Crystal record: BeNa2I3Br (Cm)

BeNa2I3Br was modelled from BeAg2I4 (I-42m; itself a constructed crystal) by replacing 25% of the I by Br in an ordered pattern, then replacing Ag by Na.

Our DFT code relaxed the cell in PBEsol, with our DFT code's soft PAW datasets, plane waves to 420 eV, Gaussian smearing of 0.02 eV. That geometry also served for the hybrid HSE06 (our DFT code). A copy was also relaxed with the machine-learned potential SevenNet-l3i5.

Computing times, on virtual CPUs of a shared AMD EPYC server
Method | k-points | One run
PBEsol (our DFT code) | 6×6×6 | 59 s on 1 CPU
r2SCAN (our DFT code) | 6×6×6 | 62 s on 1 CPU
mTASK (VASP) | 6×6×6 | not given
PBE0 (our DFT code) | 3×3×3 | 59 s on 1 CPU
HSE06 (our DFT code) | 3×3×3 | 45 s on 1 CPU
HSE06+BSE (VASP) | 5×5×5 | not given
SevenNet-l3i5 | n/a | under 1 s on 1 CPU
One run is the wall time to compute the 7-atom cell from scratch, at fixed geometry with those k-points, plus any analysis of its bands, orbitals and charges, which differs between methods. The time of a method with +BSE in its name includes its semilocal bands and screening, but not the run whose gap it borrows.

An atom moved by 1.3 Å as the cell relaxed, so its bonds may not be those that it was built with. The cell's proportions changed by 63% as it relaxed. Spin-orbit coupling is left out of the properties listed below, though the crystal holds I. The formation energy's elemental references include the Br2 molecule and the I2 molecule.

data_BeNa2I3Br
_symmetry_space_group_name_H-M 'Cm'
_symmetry_Int_Tables_number 8
_cell_length_a 8.574
_cell_length_b 10.886
_cell_length_c 6.396
_cell_angle_alpha 90
_cell_angle_beta 127.58
_cell_angle_gamma 90
loop_
_atom_site_label
_atom_site_fract_x
_atom_site_fract_y
_atom_site_fract_z
Be1 0.9328 0 0.9882
Na1 0.1668 0.2235 0.5437
Br1 0.9475 0 0.3381
I1 0.0954 0.1856 0.9942
I2 0.5954 0 0.5978

Property | Method and value
Band gap (eV) | PBEsol gives 3.67, HSE06 gives 4.81
Formation energy (eV/atom) | PBEsol gives −1.192, SevenNet-l3i5 gives −1.154
Volume per atom (Å³) | PBEsol gives 33.79, SevenNet-l3i5 gives 37.64
Mean static permittivity | PBEsol gives 6.9
Bulk modulus (GPa) | PBEsol gives 9

In PBEsol the gap is indirect; the valence edge is mainly I p. mTASK in the program VASP disagrees on the band gap, giving 7.29 eV. Excitons were added by the Bethe-Salpeter equation (HSE06+BSE, in VASP), on r2SCAN bands moved rigidly to the gap of HSE06. The equation's k-mesh and limited bands can put its refractive index 5% off, or 10% near the absorption edge. HSE06's gap is often 1 to 3 eV too narrow in a wide-gap crystal, and about 1 eV in a thin film, which puts the excitons too low by as much, and an index up to 15% too high. In HSE06+BSE, the mean refractive index at 589 nm is 2.04.

At 0 K, PBEsol finds no imaginary vibration at the zone centre, though SevenNet-l3i5 finds almost no stiffness against one strain.